Relaxed structures from a DFT study of the reaction Hf(NMe2)4 → Hf(NMe2)3* + NMe2* (dissociative adsorption) on W(110), with half a layer of O in threefold hollows (2×1)

They can include metastable forms and reference structures, such as a clean host or a free molecule. Learned potentials proposed many of the starting structures, and made any amorphous part.

A slab (O8W64), relaxed in r2SCAN+rVV10 with the first 32 atoms held:
72
Lattice="10.9511 0 0 -3.6504 10.3248 0 0 0 27.5" pbc="T T F"
W 0.913 1.291 6
W 3.65 1.291 6
W 6.388 1.291 6
W 9.126 1.291 6
W 0 3.872 6
W 2.738 3.872 6
W 5.475 3.872 6
W 8.213 3.872 6
W -0.913 6.453 6
W 1.825 6.453 6
W 4.563 6.453 6
W 7.301 6.453 6
W -1.825 9.034 6
W 0.913 9.034 6
W 3.65 9.034 6
W 6.388 9.034 6
W 0 0 8.235
W 2.738 0 8.235
W 5.476 0 8.235
W 8.213 0 8.235
W -0.913 2.581 8.235
W 1.825 2.581 8.235
W 4.563 2.581 8.235
W 7.301 2.581 8.235
W -1.825 5.162 8.235
W 0.913 5.162 8.235
W 3.65 5.162 8.235
W 6.388 5.162 8.235
W -2.738 7.744 8.235
W 0 7.744 8.235
W 2.738 7.744 8.235
W 5.475 7.744 8.235
W 0.902 1.3 10.499
W 3.632 1.302 10.461
W 6.378 1.3 10.5
W 9.107 1.302 10.461
W -0.009 3.882 10.499
W 2.72 3.883 10.462
W 5.466 3.882 10.499
W 8.195 3.883 10.461
W -0.923 6.463 10.5
W 1.806 6.465 10.462
W 4.553 6.463 10.5
W 7.282 6.465 10.462
W -1.834 9.044 10.499
W 0.895 9.045 10.461
W 3.641 9.044 10.5
W 6.37 9.046 10.461
W 5.377 0.085 12.664
W 10.852 0.085 12.662
W 1.839 2.558 12.715
W 7.315 2.558 12.716
W 4.463 2.665 12.662
W 9.939 2.666 12.662
W 0.928 5.139 12.718
W 6.403 5.139 12.718
W 3.551 5.247 12.663
W 9.028 5.247 12.664
W 0.015 7.721 12.717
W 5.491 7.72 12.716
W 2.639 7.828 12.664
W 8.114 7.827 12.663
W -0.897 10.301 12.718
W 4.579 10.302 12.718
O 1.333 0.91 13.855
O 6.809 0.91 13.856
O 0.42 3.491 13.854
O 5.895 3.49 13.855
O -0.49 6.074 13.856
O 4.984 6.074 13.855
O -1.405 8.653 13.857
O 4.072 8.653 13.857

A slab (C8H24HfN4O8W64), relaxed in r2SCAN+rVV10 with the first 32 atoms held:
109
Lattice="10.9511 0 0 -3.6504 10.3248 0 0 0 27.5" pbc="T T F"
W 0.913 1.291 6
W 3.65 1.291 6
W 6.388 1.291 6
W 9.126 1.291 6
W 0 3.872 6
W 2.738 3.872 6
W 5.475 3.872 6
W 8.213 3.872 6
W -0.913 6.453 6
W 1.825 6.453 6
W 4.563 6.453 6
W 7.301 6.453 6
W -1.825 9.034 6
W 0.913 9.034 6
W 3.65 9.034 6
W 6.388 9.034 6
W 0 0 8.235
W 2.738 0 8.235
W 5.476 0 8.235
W 8.213 0 8.235
W -0.913 2.581 8.235
W 1.825 2.581 8.235
W 4.563 2.581 8.235
W 7.301 2.581 8.235
W -1.825 5.162 8.235
W 0.913 5.162 8.235
W 3.65 5.162 8.235
W 6.388 5.162 8.235
W -2.738 7.744 8.235
W 0 7.744 8.235
W 2.738 7.744 8.235
W 5.475 7.744 8.235
W 3.63 1.297 10.449
W 6.372 9.056 10.44
W 0.9 1.301 10.49
W 6.374 1.299 10.495
W 9.102 1.304 10.452
W -0.023 3.894 10.501
W 2.729 3.89 10.478
W 5.454 3.895 10.512
W 8.19 3.887 10.464
W -0.914 6.462 10.501
W 1.834 6.452 10.476
W 4.567 6.457 10.518
W 7.297 6.461 10.467
W -1.831 9.047 10.486
W 0.901 9.047 10.454
W 3.64 9.043 10.497
W 4.429 2.637 12.632
W 9.9 2.651 12.64
W 2.652 7.811 12.646
W 8.13 7.87 12.616
W 5.376 0.075 12.659
W 10.85 0.085 12.66
W 1.811 2.54 12.696
W 7.273 2.553 12.699
W 0.896 5.117 12.695
W 6.435 5.179 12.725
W 0.023 7.704 12.697
W 5.495 7.747 12.679
W -0.891 10.301 12.702
W 4.574 10.306 12.706
W 8.988 5.21 12.766
W 3.491 5.16 12.89
O 0.387 3.454 13.847
O -1.356 8.664 13.842
O 1.329 0.891 13.857
O 6.817 0.901 13.861
O 5.861 3.476 13.944
O -0.426 6.069 13.897
O 4.102 8.658 13.853
O 5.158 6.18 13.987
N 7.801 5.301 14.841
H 7.576 7.413 15.02
N 3.339 4.84 15.159
H 3.016 2.741 15.327
H 8.215 3.252 15.326
H 3.177 6.954 15.437
H -1.354 4.352 15.526
H 1.633 6.073 15.48
C 8.118 6.589 15.503
H -1.764 6.803 15.465
H 4.898 1.759 15.589
C 8.511 4.258 15.633
H 1.589 3.726 15.656
Hf 5.531 4.846 15.697
C 2.673 3.676 15.777
C 2.692 6.034 15.762
H 5.625 7.93 15.856
H 6.24 1.172 16.557
C 5.362 1.832 16.574
H 7.801 6.571 16.552
H 8.279 4.38 16.698
N 5.738 3.197 16.892
H 2.901 3.642 16.85
H 2.752 5.986 16.856
C 5.424 7.706 16.904
N 5.357 6.274 17.15
H 4.469 8.189 17.156
H 4.651 1.433 17.313
H 6.205 8.186 17.512
H 7.356 2.557 18.085
C 6.47 3.208 18.146
H 6.812 4.211 18.408
C 4.929 6.044 18.519
H 4.72 4.99 18.699
H 4.01 6.608 18.734
H 5.854 2.837 18.979
H 5.684 6.377 19.247

A slab (C8H24HfN4O8W64), relaxed in r2SCAN+rVV10 with the first 32 atoms held:
109
Lattice="10.9511 0 0 -3.6504 10.3248 0 0 0 27.5" pbc="T T F"
W 0.913 1.291 6
W 3.65 1.291 6
W 6.388 1.291 6
W 9.126 1.291 6
W 0 3.872 6
W 2.738 3.872 6
W 5.475 3.872 6
W 8.213 3.872 6
W -0.913 6.453 6
W 1.825 6.453 6
W 4.563 6.453 6
W 7.301 6.453 6
W -1.825 9.034 6
W 0.913 9.034 6
W 3.65 9.034 6
W 6.388 9.034 6
W 0 0 8.235
W 2.738 0 8.235
W 5.476 0 8.235
W 8.213 0 8.235
W -0.913 2.581 8.235
W 1.825 2.581 8.235
W 4.563 2.581 8.235
W 7.301 2.581 8.235
W -1.825 5.162 8.235
W 0.913 5.162 8.235
W 3.65 5.162 8.235
W 6.388 5.162 8.235
W -2.738 7.744 8.235
W 0 7.744 8.235
W 2.738 7.744 8.235
W 5.475 7.744 8.235
W 8.197 3.894 10.44
W 1.805 6.459 10.449
W 0.911 1.299 10.502
W 3.659 1.29 10.476
W 6.393 1.294 10.518
W 9.121 1.298 10.468
W -0.006 3.885 10.487
W 2.726 3.885 10.453
W 5.466 3.881 10.497
W -0.925 6.464 10.49
W 4.549 6.461 10.494
W 7.277 6.466 10.451
W 6.365 9.049 10.464
W -1.848 9.056 10.501
W 0.903 9.052 10.477
W 3.628 9.057 10.512
W 4.478 2.649 12.645
W 9.954 2.71 12.618
W 2.604 7.801 12.631
W 8.076 7.813 12.642
W 8.262 0.018 12.728
W 1.849 2.542 12.698
W 7.322 2.584 12.68
W 0.935 5.139 12.702
W 6.399 5.144 12.706
W 3.552 5.237 12.659
W 9.025 5.249 12.66
W -0.014 7.703 12.696
W 5.448 7.716 12.699
W -0.929 10.28 12.695
W 10.812 0.047 12.762
W 1.668 10.323 12.892
O 0.469 3.501 13.842
O -1.438 8.617 13.848
O 1.4 0.905 13.895
O 5.929 3.496 13.853
O -0.496 6.053 13.857
O 4.991 6.064 13.861
O 4.035 8.638 13.942
O 6.982 1.016 13.988
N 9.618 0.138 14.839
H 9.397 2.251 15.018
N 1.51 10.011 15.16
H 1.166 7.917 15.333
H 6.38 8.414 15.324
H 5.018 1.803 15.433
H 3.466 0.936 15.479
C 9.94 1.426 15.5
H 0.057 1.639 15.458
H -3.188 9.513 15.527
H 3.045 6.924 15.575
C 6.676 9.419 15.631
H -0.249 8.917 15.666
Hf 3.702 10.003 15.697
C 4.525 0.888 15.761
C 0.835 8.856 15.783
H 7.441 2.759 15.862
H 9.626 1.408 16.549
H 4.376 6.316 16.545
C 3.507 6.988 16.561
H 6.443 9.541 16.697
H 4.585 0.843 16.854
C 7.253 2.534 16.912
N 3.901 8.348 16.884
H 1.065 8.822 16.856
N 7.187 1.101 17.156
H 6.301 3.016 17.177
H 2.789 6.596 17.297
H 8.041 3.012 17.511
H 5.517 7.686 18.065
C 4.638 8.344 18.135
H 4.991 9.342 18.401
C 6.771 0.869 18.529
H 2.916 10.14 18.71
H 5.853 1.431 18.751
H 4.023 7.975 18.969
H 7.531 1.204 19.251

A slab (C8H24HfN4O8W64), relaxed in r2SCAN+rVV10 with the first 32 atoms held:
109
Lattice="10.9511 0 0 -3.6504 10.3248 0 0 0 27.5" pbc="T T F"
W 0.913 1.291 6
W 3.65 1.291 6
W 6.388 1.291 6
W 9.126 1.291 6
W 0 3.872 6
W 2.738 3.872 6
W 5.475 3.872 6
W 8.213 3.872 6
W -0.913 6.453 6
W 1.825 6.453 6
W 4.563 6.453 6
W 7.301 6.453 6
W -1.825 9.034 6
W 0.913 9.034 6
W 3.65 9.034 6
W 6.388 9.034 6
W 0 0 8.235
W 2.738 0 8.235
W 5.476 0 8.235
W 8.213 0 8.235
W -0.913 2.581 8.235
W 1.825 2.581 8.235
W 4.563 2.581 8.235
W 7.301 2.581 8.235
W -1.825 5.162 8.235
W 0.913 5.162 8.235
W 3.65 5.162 8.235
W 6.388 5.162 8.235
W -2.738 7.744 8.235
W 0 7.744 8.235
W 2.738 7.744 8.235
W 5.475 7.744 8.235
W 3.631 1.295 10.448
W 7.286 6.465 10.447
W 0.888 1.315 10.507
W 6.378 1.298 10.493
W 9.111 1.306 10.474
W -0.007 3.879 10.515
W 2.711 3.892 10.465
W 5.465 3.885 10.486
W 8.214 3.869 10.468
W -0.902 6.452 10.5
W 1.811 6.467 10.471
W 4.558 6.466 10.494
W -1.836 9.041 10.494
W 0.893 9.04 10.459
W 3.641 9.045 10.489
W 6.373 9.05 10.456
W 10.841 0.09 12.648
W 4.445 2.655 12.635
W 9.037 5.264 12.614
W 2.647 7.853 12.645
W 5.365 0.066 12.664
W 7.277 2.541 12.696
W 1.84 2.552 12.69
W 6.424 5.141 12.688
W 3.604 5.251 12.653
W 0.011 7.705 12.719
W 5.51 7.729 12.701
W 8.129 7.828 12.654
W -0.901 10.286 12.707
W 4.565 10.301 12.698
W 9.877 2.63 12.844
W 1.028 5.192 12.839
O 5.874 3.485 13.832
O 1.368 0.898 13.855
O 6.795 0.895 13.861
O 5.029 6.092 13.854
O -1.385 8.645 13.869
O 4.104 8.652 13.853
O 0.517 3.436 13.955
O -0.532 5.968 13.971
N 9.291 2.808 15.124
N 1.778 5.336 15.171
H 2.951 3.566 15.302
H 8.89 0.739 15.431
H -0.332 1.164 15.42
H 7.664 4.16 15.378
H 2.817 7.189 15.385
H 1.038 7.314 15.439
H 3.88 5.065 15.463
H 8.148 6.236 15.453
C 9.628 1.5 15.722
H 7.24 2.468 15.664
C 2.927 4.581 15.702
C 1.893 6.696 15.718
C 8.03 3.216 15.779
Hf -0.2 4.466 15.762
H 1.692 2.102 16.19
H -2.197 7.693 16.234
C 8.548 6.625 16.395
H 9.613 1.576 16.816
H 2.856 4.519 16.795
N -1.211 5.91 16.802
H 1.939 6.66 16.816
H 8.21 3.345 16.856
C 1.394 2.266 17.227
H 7.752 6.542 17.15
N 0.448 3.364 17.352
H 0.946 1.328 17.583
H 2.302 2.439 17.821
H -0.382 7.603 17.759
C -0.63 6.551 17.968
H 0.286 6.049 18.287
C -0.063 3.412 18.711
H -0.858 4.148 18.807
H -1.325 6.544 18.821
H -0.473 2.434 19.001
H 0.728 3.654 19.437

A slab (C8H24HfN4O8W64), relaxed in r2SCAN+rVV10 with the first 32 atoms held:
109
Lattice="10.9511 0 0 -3.6504 10.3248 0 0 0 27.5" pbc="T T F"
W 0.913 1.291 6
W 3.65 1.291 6
W 6.388 1.291 6
W 9.126 1.291 6
W 0 3.872 6
W 2.738 3.872 6
W 5.476 3.872 6
W 8.213 3.872 6
W -0.913 6.453 6
W 1.825 6.453 6
W 4.563 6.453 6
W 7.301 6.453 6
W -1.825 9.034 6
W 0.913 9.034 6
W 3.65 9.034 6
W 6.388 9.034 6
W 0 0 8.235
W 2.738 0 8.235
W 5.476 0 8.235
W 8.213 0 8.235
W -0.913 2.581 8.235
W 1.825 2.581 8.235
W 4.563 2.581 8.235
W 7.301 2.581 8.235
W -1.825 5.162 8.235
W 0.913 5.162 8.235
W 3.65 5.162 8.235
W 6.388 5.162 8.235
W -2.738 7.744 8.235
W 0 7.744 8.235
W 2.738 7.744 8.235
W 5.476 7.744 8.235
W 1.809 6.475 10.44
W 6.367 9.041 10.449
W 0.891 1.314 10.511
W 3.627 1.306 10.464
W 6.365 1.313 10.5
W 9.116 1.309 10.477
W 0.004 3.875 10.517
W 2.733 3.88 10.467
W 5.474 3.882 10.5
W 8.222 3.871 10.476
W -0.923 6.462 10.495
W 4.557 6.466 10.485
W 7.289 6.467 10.453
W -1.839 9.043 10.494
W 0.889 9.048 10.451
W 3.638 9.045 10.49
W 5.337 0.069 12.641
W 10.816 0.058 12.63
W 9.039 5.231 12.644
W 3.565 5.29 12.616
W 7.284 2.537 12.695
W 1.874 2.599 12.727
W 6.41 5.123 12.697
W 0.931 5.165 12.679
W 0.01 7.725 12.706
W 5.497 7.72 12.701
W 2.636 7.83 12.659
W 8.113 7.818 12.658
W -0.94 10.297 12.699
W 4.548 10.285 12.696
W 4.425 2.63 12.762
W 9.88 2.579 12.889
O 6.774 0.875 13.848
O 5.032 6.085 13.841
O 1.298 0.894 13.944
O 5.962 3.488 13.896
O -0.46 6.078 13.853
O -1.397 8.646 13.861
O 4.066 8.636 13.857
O 0.592 3.598 13.986
N 3.233 2.724 14.833
H 3.006 4.837 15.005
N 9.723 2.261 15.16
H 9.395 0.164 15.329
H 3.646 0.677 15.326
H -1.385 4.376 15.435
H 5.027 1.778 15.528
H 8.021 3.498 15.483
C 3.548 4.013 15.492
H 4.616 4.228 15.456
C 3.94 1.683 15.631
H -3.333 9.504 15.584
H 7.971 1.152 15.658
Hf 0.962 2.259 15.696
C 9.055 1.099 15.779
C 9.08 3.457 15.763
H 1.044 5.344 15.856
H 3.228 3.999 16.54
H -1.989 8.907 16.542
C -2.864 9.571 16.567
H 3.703 1.809 16.695
N 1.17 0.609 16.889
H 9.281 1.065 16.853
H 9.142 3.412 16.856
C 0.859 5.118 16.906
N 0.796 3.686 17.151
H -0.092 5.599 17.173
H 7.378 9.171 17.307
H 1.648 5.598 17.504
C 1.911 0.61 18.138
H -0.855 10.283 18.065
H 2.256 1.61 18.404
C 0.383 3.454 18.525
H 0.177 2.4 18.705
H -0.533 4.017 18.75
H 1.301 0.234 18.973
H 1.146 3.786 19.245

A slab (C8H24HfN4O8W64), relaxed in r2SCAN+rVV10 with the first 32 atoms held:
109
Lattice="10.9511 0 0 -3.6504 10.3248 0 0 0 27.5" pbc="T T F"
W 0.913 1.291 6
W 3.65 1.291 6
W 6.388 1.291 6
W 9.126 1.291 6
W 0 3.872 6
W 2.738 3.872 6
W 5.475 3.872 6
W 8.213 3.872 6
W -0.913 6.453 6
W 1.825 6.453 6
W 4.563 6.453 6
W 7.301 6.453 6
W -1.825 9.034 6
W 0.913 9.034 6
W 3.65 9.034 6
W 6.388 9.034 6
W 0 0 8.235
W 2.738 0 8.235
W 5.476 0 8.235
W 8.213 0 8.235
W -0.913 2.581 8.235
W 1.825 2.581 8.235
W 4.563 2.581 8.235
W 7.301 2.581 8.235
W -1.825 5.162 8.235
W 0.913 5.162 8.235
W 3.65 5.162 8.235
W 6.388 5.162 8.235
W -2.738 7.744 8.235
W 0 7.744 8.235
W 2.738 7.744 8.235
W 5.475 7.744 8.235
W 1.811 6.465 10.437
W 0.9 9.049 10.443
W 6.365 9.044 10.449
W 0.891 1.299 10.496
W 3.626 1.306 10.461
W 6.372 1.311 10.496
W 9.109 1.303 10.461
W -0.01 3.88 10.513
W 2.729 3.867 10.478
W 5.476 3.879 10.498
W 8.209 3.889 10.479
W -0.918 6.456 10.51
W 4.558 6.464 10.482
W 7.305 6.461 10.479
W -1.834 9.04 10.486
W 3.642 9.045 10.493
W 5.378 0.085 12.641
W 10.849 0.099 12.647
W 3.535 5.292 12.629
W 8.114 7.849 12.637
W 7.308 2.555 12.71
W 9.938 2.712 12.677
W 0.928 5.148 12.659
W 6.357 5.116 12.682
W 0.021 7.704 12.681
W 5.497 7.725 12.699
W 2.655 7.82 12.654
W -0.918 10.285 12.673
W 4.583 10.298 12.715
W 1.868 2.559 12.826
W 4.456 2.596 12.755
W 8.957 5.199 12.862
O -1.348 8.653 13.834
O 1.317 0.819 13.878
O 6.809 0.889 13.862
O 5.926 3.48 13.873
O 5.031 6.079 13.857
O 4.068 8.646 13.857
O -0.32 6.099 13.976
O 0.496 3.483 14.063
N 3.279 2.69 14.548
H 2.903 4.785 14.806
H 3.539 0.619 15.039
N 8.49 5.276 15.233
C 3.253 3.901 15.367
H 7.308 7.035 15.426
H -1.893 7.322 15.432
C 3.468 1.595 15.52
H -0.12 1.368 15.641
H 7.605 3.38 15.62
Hf -0.437 4.563 15.566
H 6.491 4.754 15.735
H 0.282 7.628 15.74
H 4.245 4.123 15.774
C 8.28 6.639 15.758
C 7.513 4.42 15.929
H 4.403 1.757 16.07
H 2.63 1.569 16.225
H 2.545 3.782 16.195
H 1.937 7.424 16.332
H 9.375 1.076 16.61
C 10.36 1.567 16.603
C 0.877 7.234 16.563
N -0.705 2.993 16.841
N 0.627 5.817 16.78
H 8.272 6.624 16.856
H 7.681 4.482 17.01
H 0.019 1.086 17.383
H 0.63 7.814 17.464
H 2.452 5.569 17.819
C 1.376 5.376 17.945
H 1.244 4.307 18.119
C 9.732 3.25 18.173
H 8.736 2.805 18.315
H -1.301 4.325 18.367
H 1.057 5.914 18.849
H -0.559 2.826 18.944

A slab (C8H24HfN4O8W64), relaxed in r2SCAN+rVV10 with the first 32 atoms held:
109
Lattice="10.9511 0 0 -3.6504 10.3248 0 0 0 27.5" pbc="T T F"
W 0.913 1.291 6
W 3.65 1.291 6
W 6.388 1.291 6
W 9.126 1.291 6
W 0 3.872 6
W 2.738 3.872 6
W 5.475 3.872 6
W 8.213 3.872 6
W -0.913 6.453 6
W 1.825 6.453 6
W 4.563 6.453 6
W 7.301 6.453 6
W -1.825 9.034 6
W 0.913 9.034 6
W 3.65 9.034 6
W 6.388 9.034 6
W 0 0 8.235
W 2.738 0 8.235
W 5.476 0 8.235
W 8.213 0 8.235
W -0.913 2.581 8.235
W 1.825 2.581 8.235
W 4.563 2.581 8.235
W 7.301 2.581 8.235
W -1.825 5.162 8.235
W 0.913 5.162 8.235
W 3.65 5.162 8.235
W 6.388 5.162 8.235
W -2.738 7.744 8.235
W 0 7.744 8.235
W 2.738 7.744 8.235
W 5.475 7.744 8.235
W 1.811 6.468 10.433
W 6.367 9.043 10.45
W 0.898 9.052 10.445
W 0.891 1.297 10.496
W 3.624 1.307 10.466
W 6.37 1.312 10.498
W 9.109 1.302 10.459
W -0.009 3.879 10.508
W 2.73 3.865 10.475
W 5.475 3.879 10.499
W 8.207 3.89 10.479
W -0.919 6.457 10.51
W 4.559 6.464 10.481
W 7.306 6.461 10.48
W -1.834 9.04 10.49
W 3.642 9.045 10.493
W 5.374 0.086 12.645
W 0.933 5.151 12.643
W 3.539 5.293 12.621
W 2.655 7.823 12.65
W 8.117 7.841 12.644
W 10.848 0.097 12.65
W 7.304 2.554 12.706
W 9.936 2.702 12.664
W 6.36 5.116 12.687
W 0.02 7.709 12.686
W 5.498 7.725 12.7
W -0.924 10.285 12.683
W 4.58 10.297 12.711
W 1.865 2.559 12.826
W 4.451 2.598 12.765
W 8.96 5.193 12.858
O -1.356 8.648 13.845
O 1.302 0.825 13.887
O 6.814 0.89 13.864
O 5.928 3.482 13.88
O 5.029 6.077 13.859
O 4.068 8.645 13.856
O 0.487 3.519 14.032
O -0.302 6.098 13.966
N 3.264 2.695 14.56
H 2.915 4.788 14.793
H 3.518 0.625 15.054
N 8.54 5.187 15.27
H 9.486 1.865 15.438
C 3.229 3.907 15.377
C 3.44 1.601 15.535
H 2.029 6.723 15.472
H 7.316 6.917 15.45
H -1.887 7.244 15.48
H 7.671 3.272 15.594
Hf -0.363 4.589 15.608
H 4.211 4.124 15.81
H 6.56 4.625 15.805
C 8.292 6.546 15.794
C 7.59 4.295 15.958
H 4.367 1.763 16.098
H 2.591 1.575 16.227
H 2.496 3.806 16.191
H 10.614 0.943 16.43
C 9.89 1.77 16.455
C 1.605 6.911 16.462
H 1.214 7.94 16.456
N 0.566 5.954 16.77
N -0.439 3.007 16.897
H 8.264 6.529 16.892
H 7.797 4.301 17.036
H 9.054 1.477 17.107
H 2.426 6.87 17.192
C -0.06 6.231 18.05
H -0.477 7.248 18.081
H 0.847 1.987 18.219
C 0.147 2.836 18.21
H -0.879 5.53 18.25
H 0.699 3.726 18.51
H 0.654 6.137 18.882
H -0.617 2.627 18.974

A slab (C8H24HfN4O8W64), relaxed in r2SCAN+rVV10 with the first 32 atoms held:
109
Lattice="10.9511 0 0 -3.6504 10.3248 0 0 0 27.5" pbc="T T F"
W 0.913 1.291 6
W 3.65 1.291 6
W 6.388 1.291 6
W 9.126 1.291 6
W 0 3.872 6
W 2.738 3.872 6
W 5.475 3.872 6
W 8.213 3.872 6
W -0.913 6.453 6
W 1.825 6.453 6
W 4.563 6.453 6
W 7.301 6.453 6
W -1.825 9.034 6
W 0.913 9.034 6
W 3.65 9.034 6
W 6.388 9.034 6
W 0 0 8.235
W 2.738 0 8.235
W 5.476 0 8.235
W 8.213 0 8.235
W -0.913 2.581 8.235
W 1.825 2.581 8.235
W 4.563 2.581 8.235
W 7.301 2.581 8.235
W -1.825 5.162 8.235
W 0.913 5.162 8.235
W 3.65 5.162 8.235
W 6.388 5.162 8.235
W -2.738 7.744 8.235
W 0 7.744 8.235
W 2.738 7.744 8.235
W 5.475 7.744 8.235
W 1.81 6.465 10.438
W 0.898 9.046 10.448
W 6.366 9.047 10.45
W 0.892 1.299 10.498
W 3.628 1.304 10.459
W 6.372 1.31 10.496
W 9.111 1.302 10.46
W -0.01 3.88 10.514
W 2.73 3.866 10.476
W 5.476 3.88 10.496
W 8.208 3.889 10.477
W -0.917 6.456 10.511
W 4.559 6.466 10.481
W 7.302 6.464 10.476
W -1.834 9.04 10.486
W 3.64 9.045 10.496
W 5.379 0.082 12.644
W 3.537 5.292 12.627
W 8.119 7.853 12.637
W 10.849 0.104 12.653
W 4.459 2.6 12.746
W 7.302 2.557 12.703
W 9.935 2.703 12.684
W 0.933 5.147 12.664
W 6.356 5.123 12.678
W 0.013 7.685 12.694
W 5.495 7.732 12.699
W 2.65 7.817 12.66
W -0.915 10.283 12.672
W 4.583 10.301 12.714
W 1.878 2.553 12.822
W 8.96 5.218 12.837
O -1.346 8.66 13.832
O 1.323 0.821 13.882
O 6.808 0.893 13.862
O 5.931 3.482 13.872
O 5.032 6.089 13.854
O 4.065 8.647 13.859
O 0.502 3.497 14.01
O -0.325 6.032 13.995
N 3.295 2.711 14.55
H 2.904 4.803 14.784
H 3.528 0.641 15.052
N 8.404 5.41 15.212
C 3.298 3.938 15.348
H 7.535 7.345 15.379
C 3.58 1.629 15.512
Hf -0.717 4.317 15.5
H -1.643 7.317 15.48
H 7.243 3.673 15.592
H 4.308 4.18 15.692
C 8.407 6.779 15.749
H 1.021 6.96 15.671
H 6.371 5.187 15.798
H 4.592 1.754 15.916
C 7.34 4.695 15.937
H 8.87 0.667 16.005
H 0.268 1.033 16.129
H 2.633 3.847 16.215
H 2.863 1.653 16.34
H 7.718 1.97 16.274
N 9.745 2.545 16.372
H 0.91 2.624 16.527
C 8.687 1.584 16.584
C 0.075 1.936 16.721
C 1.129 6.581 16.687
H 8.336 6.749 16.844
N 0.384 5.348 16.879
H 2.203 6.431 16.877
H 7.565 4.694 17.013
H 0.785 7.363 17.38
H 8.623 1.297 17.644
H 0.121 1.681 17.789
C 0.57 4.873 18.24
H -0.03 3.983 18.435
H 1.624 4.632 18.448
H 0.269 5.643 18.965

A slab (C8H24HfN4O8W64), relaxed in r2SCAN+rVV10 with the first 32 atoms held:
109
Lattice="10.9511 0 0 -3.6504 10.3248 0 0 0 27.5" pbc="T T F"
W 0.913 1.291 6
W 3.65 1.291 6
W 6.388 1.291 6
W 9.126 1.291 6
W 0 3.872 6
W 2.738 3.872 6
W 5.476 3.872 6
W 8.213 3.872 6
W -0.913 6.453 6
W 1.825 6.453 6
W 4.563 6.453 6
W 7.301 6.453 6
W -1.825 9.034 6
W 0.913 9.034 6
W 3.65 9.034 6
W 6.388 9.034 6
W 0 0 8.235
W 2.738 0 8.235
W 5.476 0 8.235
W 8.213 0 8.235
W -0.913 2.581 8.235
W 1.825 2.581 8.235
W 4.563 2.581 8.235
W 7.301 2.581 8.235
W -1.825 5.162 8.235
W 0.913 5.162 8.235
W 3.65 5.162 8.235
W 6.388 5.162 8.235
W -2.738 7.744 8.235
W 0 7.744 8.235
W 2.738 7.744 8.235
W 5.476 7.744 8.235
W 1.81 6.465 10.437
W 0.9 9.049 10.443
W 6.365 9.044 10.449
W 0.89 1.3 10.495
W 3.626 1.306 10.461
W 6.371 1.311 10.496
W 9.11 1.303 10.46
W -0.01 3.88 10.512
W 2.728 3.867 10.477
W 5.476 3.881 10.496
W 8.209 3.888 10.479
W -0.919 6.456 10.509
W 4.557 6.464 10.482
W 7.305 6.463 10.479
W -1.834 9.041 10.485
W 3.641 9.045 10.493
W 5.378 0.086 12.641
W 10.848 0.1 12.645
W 3.534 5.293 12.628
W 8.114 7.849 12.637
W 7.307 2.556 12.709
W 9.937 2.712 12.677
W 0.927 5.148 12.658
W 6.357 5.117 12.681
W 0.019 7.705 12.68
W 5.495 7.727 12.698
W 2.654 7.821 12.654
W -0.92 10.285 12.673
W 4.582 10.299 12.714
W 1.867 2.559 12.825
W 4.455 2.597 12.752
W 8.956 5.201 12.862
O -1.348 8.656 13.834
O 1.315 0.821 13.877
O 6.808 0.891 13.862
O 5.925 3.481 13.871
O 5.03 6.08 13.856
O 4.067 8.648 13.857
O -0.317 6.1 13.977
O 0.495 3.484 14.06
N 3.279 2.693 14.545
H 2.901 4.788 14.805
H 3.539 0.622 15.036
N 8.487 5.284 15.229
C 3.255 3.904 15.365
H 7.318 7.052 15.421
H -1.881 7.325 15.431
C 3.469 1.598 15.517
H -0.116 1.363 15.638
H 7.59 3.393 15.619
Hf -0.444 4.558 15.563
H 6.484 4.774 15.726
H 0.305 7.617 15.735
H 4.249 4.128 15.766
C 8.287 6.648 15.754
C 7.503 4.434 15.924
H 4.403 1.761 16.067
H 2.63 1.572 16.223
H 2.552 3.785 16.197
H 1.945 7.406 16.361
H 9.374 1.061 16.596
C 10.355 1.559 16.596
C 0.88 7.221 16.57
N -0.721 2.985 16.832
N 0.619 5.805 16.783
H 8.275 6.632 16.852
H 7.669 4.5 17.006
H 0.012 1.083 17.381
H 0.618 7.803 17.466
H 2.428 5.554 17.852
C 1.35 5.359 17.959
H 1.216 4.29 18.127
C 9.704 3.239 18.16
H 8.709 2.791 18.293
H -1.335 4.314 18.354
H -0.592 2.818 18.937
H 1.017 5.895 18.86
